Relaxed structures from a DFT study of these cases:
- W on Ti's site in TiSi (Pnma)
- W on Si's site in TiSi (Pnma)

They can include metastable forms and reference structures, such as a clean host or a free molecule. Learned potentials proposed many of the starting structures, and made any amorphous part.

A periodic cell (Si96Ti95W), relaxed in r2SCAN:
192
Lattice="0 -10.8938 9.9812 0 10.8938 9.9812 -13.0156 0 -9.9812" pbc="T T T"
Ti -10.899 -0.905 -6.853
Si -12.73 -2.724 -6.763
Si -12.733 0.908 -6.763
Si -9.467 0.908 -5.727
Ti -11.869 -2.722 -4.351
Ti -11.866 0.908 -4.361
Ti -11.869 4.538 -4.351
Si -10.047 -0.908 -4.276
Si -10.047 2.724 -4.276
Si -6.793 -0.91 -3.217
Ti -8.618 -2.721 -3.138
Ti -8.612 0.908 -3.147
Ti -10.904 -4.541 -1.853
Ti -10.904 -0.907 -1.86
Ti -4.399 -0.907 -1.855
Ti -10.904 2.723 -1.86
Ti -10.904 6.357 -1.853
Si -12.725 -6.358 -1.768
Si -12.728 -2.724 -1.773
Si -6.221 -2.723 -1.773
Si -12.728 0.908 -1.776
Si -6.223 0.908 -1.775
Si -12.728 4.539 -1.773
Si -12.725 8.173 -1.768
Si -9.465 -6.353 -0.719
Si -9.476 -2.723 -0.722
Si -9.474 0.908 -0.727
Si -2.967 0.908 -0.721
Si -9.476 4.538 -0.722
Ti -7.651 -4.534 -0.641
Ti -7.653 -0.908 -0.641
Ti -7.653 2.723 -0.641
Ti -11.861 -6.361 0.648
Ti -11.869 -2.723 0.641
Ti -5.363 -2.724 0.64
Ti -11.871 0.908 0.638
Ti -5.363 0.908 0.638
Ti -11.869 4.538 0.641
Ti -5.363 4.54 0.64
Ti -11.861 8.176 0.648
Ti -11.855 -9.986 0.653
Si -10.042 -8.169 0.716
Si -10.043 -4.539 0.725
Si -10.048 -0.906 0.72
Si -3.54 -0.908 0.722
Si -10.048 2.722 0.72
Si -3.54 2.724 0.722
Si -10.043 6.354 0.725
Si -6.799 -4.54 1.773
Si -6.793 -0.907 1.773
Si -0.287 -0.907 1.775
Si -6.793 2.723 1.773
Si -6.799 6.356 1.773
Ti -8.619 -6.366 1.861
Ti -8.617 -2.719 1.857
Ti -2.108 -2.725 1.855
Ti -8.617 0.908 1.855
Ti -2.109 0.908 1.856
Ti -8.617 4.534 1.857
Ti -8.619 8.181 1.861
Ti -10.899 -8.173 3.128
Ti -10.907 -4.537 3.137
Ti -4.401 -4.539 3.135
Ti -10.907 -0.906 3.136
Ti -4.398 -0.908 3.135
Ti -10.907 2.722 3.136
Ti -4.398 2.723 3.135
Ti -10.907 6.353 3.137
Ti -4.401 6.355 3.135
Si -12.73 -6.354 3.218
Si -6.227 -6.352 3.219
Si -12.731 -2.722 3.218
Si -6.222 -2.723 3.217
Si -12.73 0.908 3.218
Si -6.221 0.908 3.217
Si -12.731 4.537 3.218
Si -6.222 4.539 3.217
Si -6.227 8.168 3.219
Ti -7.657 -8.165 4.346
Si -9.478 -6.35 4.271
Si -2.97 -6.356 4.268
Si -9.476 -2.721 4.27
Si -2.968 -2.725 4.268
Si -9.476 0.908 4.27
Si -2.968 0.908 4.268
Si -9.476 4.537 4.27
Si -2.968 4.54 4.268
Si -9.478 8.166 4.271
Ti -7.657 9.981 4.346
Ti -7.655 -4.536 4.351
Ti -1.145 -4.541 4.351
Ti -7.653 -0.906 4.352
Ti -1.145 -0.909 4.351
Ti -7.653 2.722 4.352
Ti -1.145 2.724 4.351
Ti -7.655 6.351 4.351
Ti -5.37 -9.986 5.631
Ti -5.365 -6.355 5.628
Ti -11.871 -2.722 5.632
Ti -5.362 -2.725 5.629
Ti -11.871 0.908 5.632
Ti -5.362 0.908 5.63
Ti -11.871 4.537 5.632
Ti -5.362 4.541 5.629
Ti -5.365 8.171 5.628
Si -3.543 -8.171 5.712
Si -10.049 -4.536 5.715
Si -3.539 -4.54 5.713
Si -10.047 -0.906 5.717
Si -3.54 -0.909 5.712
Si -10.047 2.722 5.717
Si -3.54 2.724 5.712
Si -10.049 6.352 5.715
Si -3.539 6.356 5.713
Si -6.793 -8.168 6.764
Ti -8.618 -6.357 6.843
Ti -2.108 -6.357 6.847
Si -6.795 -4.54 6.763
Si -0.284 -4.541 6.766
Ti -8.616 -2.722 6.849
Ti -2.108 -2.724 6.846
Si -6.792 -0.91 6.763
Si -0.284 -0.907 6.763
Ti -2.108 0.908 6.844
Si -6.792 2.725 6.763
Si -0.284 2.723 6.763
Ti -8.616 4.537 6.849
Ti -2.108 4.539 6.846
Si -6.795 6.356 6.763
Si -0.284 6.357 6.766
Ti -2.108 8.173 6.847
Ti -8.611 0.908 6.85
Ti -4.399 -8.171 8.126
Ti -4.399 -4.539 8.127
Ti -10.896 -0.902 8.138
Ti -4.399 -0.908 8.125
Ti -10.896 2.718 8.138
Ti -4.399 2.724 8.125
Ti -4.399 6.355 8.127
Si -6.221 -6.355 8.208
Si -6.221 -2.726 8.205
Si -12.728 0.908 8.214
Si -6.217 0.908 8.2
Si -6.221 4.542 8.205
Ti -1.145 -8.17 9.344
Si -2.968 -6.354 9.26
Ti -7.651 -4.544 9.341
Ti -1.145 -4.539 9.342
Si -9.465 -2.725 9.262
Si -2.969 -2.723 9.259
Ti -7.646 -0.906 9.344
Ti -1.146 -0.907 9.34
Si -9.465 0.908 9.263
Si -2.968 0.908 9.256
Ti -7.646 2.722 9.344
Ti -1.146 2.723 9.34
Si -2.969 4.538 9.259
Ti -1.145 6.355 9.342
Si -2.968 8.17 9.26
Ti -1.145 9.986 9.344
Ti -5.371 -2.718 10.619
Ti -5.381 0.908 10.618
Ti -5.371 4.534 10.619
Si -3.542 -4.537 10.703
Si -10.042 -0.909 10.697
Si -3.545 -0.905 10.702
Si -3.545 2.721 10.702
Si -3.542 6.352 10.703
Si -0.287 -8.171 11.756
Ti -2.108 -6.354 11.836
Si -0.284 -4.539 11.754
Ti -2.11 -2.721 11.836
Si -6.796 -0.906 11.756
Si -0.287 -0.907 11.754
W -8.616 0.908 11.838
Ti -2.112 0.908 11.837
Si -6.796 2.721 11.756
Si -0.287 2.723 11.754
Ti -2.11 4.537 11.836
Si -0.284 6.354 11.754
Ti -4.412 -0.905 13.113
Ti -4.412 2.721 13.113
Si -6.224 0.908 13.201
Si -2.97 -2.722 14.249
Si -2.974 0.908 14.249
Ti -1.145 -4.537 14.332
Ti -1.147 -0.906 14.333
Ti -1.147 2.721 14.333
Si -3.543 -0.907 15.693
Si -0.284 -0.907 16.748
Si -0.284 2.722 16.748
Ti -2.109 0.908 16.827

A periodic cell (Si95Ti96W), relaxed in r2SCAN:
192
Lattice="0 -10.8938 9.9812 0 10.8938 9.9812 -13.0156 0 -9.9812" pbc="T T T"
Si -12.707 -2.721 -6.766
Ti -10.852 -0.883 -6.823
Si -12.695 0.908 -6.76
W -9.113 0.908 -5.791
Ti -11.861 -2.728 -4.346
Si -10 -0.918 -4.286
Ti -11.832 0.908 -4.341
Si -10 2.734 -4.286
Ti -11.861 4.543 -4.346
Si -6.799 -0.93 -3.175
Ti -8.619 -2.769 -3.119
Ti -8.638 0.908 -3.107
Ti -10.915 -4.538 -1.851
Ti -10.899 -0.911 -1.857
Ti -10.899 2.727 -1.857
Ti -10.915 6.354 -1.851
Si -12.739 -6.353 -1.78
Si -12.73 -2.719 -1.774
Si -6.215 -2.738 -1.761
Ti -4.402 -0.909 -1.845
Si -12.721 0.908 -1.767
Si -6.225 0.908 -1.764
Si -12.73 4.535 -1.774
Si -12.739 8.169 -1.78
Si -9.481 -6.347 -0.729
Si -9.48 -2.725 -0.714
Si -9.48 0.908 -0.709
Si -2.964 0.908 -0.72
Si -9.48 4.54 -0.714
Ti -7.656 -4.541 -0.641
Ti -7.65 -0.915 -0.626
Ti -7.65 2.731 -0.626
Ti -11.874 -9.986 0.62
Ti -11.879 -6.341 0.629
Ti -11.878 -2.717 0.642
Ti -5.351 -2.713 0.643
Ti -11.877 0.908 0.649
Ti -5.352 0.908 0.647
Ti -11.878 4.533 0.642
Ti -5.351 4.529 0.643
Ti -11.879 8.157 0.629
Si -10.064 -8.153 0.698
Si -10.052 -4.531 0.724
Si -10.053 -0.906 0.728
Si -3.528 -0.905 0.725
Si -10.053 2.721 0.728
Si -3.528 2.721 0.725
Si -10.052 6.346 0.724
Si -6.788 -4.512 1.762
Si -6.788 -0.902 1.778
Si -0.267 -0.903 1.775
Si -6.788 2.718 1.778
Si -6.788 6.327 1.762
Ti -8.613 -6.331 1.855
Ti -8.617 -2.715 1.86
Ti -2.096 -2.716 1.857
Ti -8.615 0.908 1.856
Ti -2.096 0.908 1.859
Ti -8.617 4.53 1.86
Ti -8.613 8.146 1.855
Ti -10.915 -4.508 3.133
Ti -4.376 -4.508 3.128
Ti -10.919 -0.9 3.135
Ti -4.386 -0.901 3.137
Ti -10.919 2.716 3.135
Ti -4.386 2.716 3.137
Ti -10.915 6.324 3.133
Ti -4.376 6.324 3.128
Ti -10.852 -8.195 3.159
Si -12.707 -6.358 3.215
Si -6.177 -6.292 3.187
Si -12.745 -2.714 3.216
Si -6.211 -2.708 3.218
Si -12.747 0.908 3.219
Si -6.213 0.908 3.223
Si -12.745 4.53 3.216
Si -6.211 4.523 3.218
Si -6.177 8.107 3.187
Si -2.986 -6.36 4.264
Si -9.507 -6.289 4.276
Ti -7.65 -4.51 4.35
Ti -1.148 -4.543 4.346
Si -9.479 -2.703 4.267
Si -2.95 -2.712 4.273
Si -9.478 0.908 4.262
Si -2.952 0.908 4.274
Si -9.479 4.518 4.267
Si -2.95 4.528 4.273
Ti -7.65 6.326 4.35
Si -9.507 8.104 4.276
Ti -7.6 -7.928 4.406
Ti -7.65 -0.901 4.354
Ti -1.125 -0.902 4.351
Ti -7.65 2.717 4.354
Ti -1.125 2.718 4.351
Ti -7.6 9.744 4.406
Ti -5.42 -9.986 5.634
Ti -5.363 -6.333 5.631
Ti -11.882 -2.712 5.625
Ti -5.353 -2.713 5.631
Ti -11.881 0.908 5.625
Ti -5.352 0.908 5.635
Ti -11.882 4.528 5.625
Ti -5.353 4.529 5.631
Ti -5.363 8.149 5.631
Si -3.566 -8.173 5.718
Si -10.058 -4.506 5.72
Si -3.531 -4.531 5.707
Si -10.053 -0.9 5.71
Si -3.527 -0.903 5.716
Si -10.053 2.716 5.71
Si -3.527 2.719 5.716
Si -10.058 6.322 5.72
Si -3.531 6.347 5.707
Si -6.799 -8.148 6.806
Ti -2.115 -6.356 6.839
Si -6.785 -4.523 6.765
Si -0.289 -4.538 6.759
Ti -8.611 -2.708 6.844
Ti -2.102 -2.718 6.848
Si -6.786 -0.901 6.766
Si -0.272 -0.903 6.762
Ti -8.609 0.908 6.83
Si -6.786 2.717 6.766
Si -0.272 2.719 6.762
Ti -8.611 4.524 6.844
Ti -2.102 4.534 6.848
Si -6.785 6.338 6.765
Si -0.289 6.353 6.759
Ti -2.115 8.171 6.839
Ti -8.619 -6.309 6.862
Ti -2.1 0.908 6.855
Ti -4.402 -8.169 8.136
Ti -4.39 -4.532 8.125
Ti -10.919 -0.916 8.113
Ti -4.398 -0.906 8.128
Ti -10.919 2.732 8.113
Ti -4.398 2.722 8.128
Ti -4.39 6.348 8.125
Si -6.215 -6.34 8.221
Si -6.22 -2.719 8.208
Si -12.735 0.908 8.199
Si -6.222 0.908 8.222
Si -6.22 4.535 8.208
Si -9.496 0.908 9.214
Ti -1.141 -8.172 9.342
Si -2.961 -6.357 9.256
Ti -7.656 -4.537 9.34
Ti -1.143 -4.537 9.341
Si -9.481 -2.731 9.252
Si -2.965 -2.719 9.263
Ti -7.661 -0.913 9.337
Ti -1.152 -0.902 9.343
Si -2.979 0.908 9.272
Ti -7.661 2.729 9.337
Ti -1.152 2.718 9.343
Si -2.965 4.535 9.263
Ti -1.143 6.352 9.341
Si -2.961 8.172 9.256
Ti -1.141 9.987 9.342
Ti -5.357 -2.744 10.609
Ti -5.357 4.56 10.609
Si -3.529 -4.547 10.699
Si -10.064 -0.925 10.679
Si -3.559 -0.908 10.715
Ti -5.391 0.908 10.655
Si -3.559 2.723 10.715
Si -3.529 6.362 10.699
Ti -8.62 0.908 11.7
Si -0.267 -8.175 11.756
Ti -2.096 -6.362 11.838
Si -0.289 -4.537 11.758
Ti -2.114 -2.723 11.836
Si -6.784 -0.948 11.757
Si -0.301 -0.903 11.754
Ti -2.13 0.908 11.847
Si -0.301 2.719 11.754
Si -6.784 2.763 11.757
Ti -2.114 4.538 11.836
Si -0.289 6.353 11.758
Ti -4.453 -0.883 13.132
Ti -4.453 2.698 13.132
Si -6.42 0.908 13.267
Si -2.986 -2.719 14.245
Ti -1.148 -4.535 14.328
Ti -1.167 -0.902 14.332
Si -3.002 0.908 14.257
Ti -1.167 2.718 14.332
Si -3.566 -0.905 15.699
Si -0.299 -0.906 16.742
Si -0.299 2.721 16.742
Ti -2.12 0.908 16.828
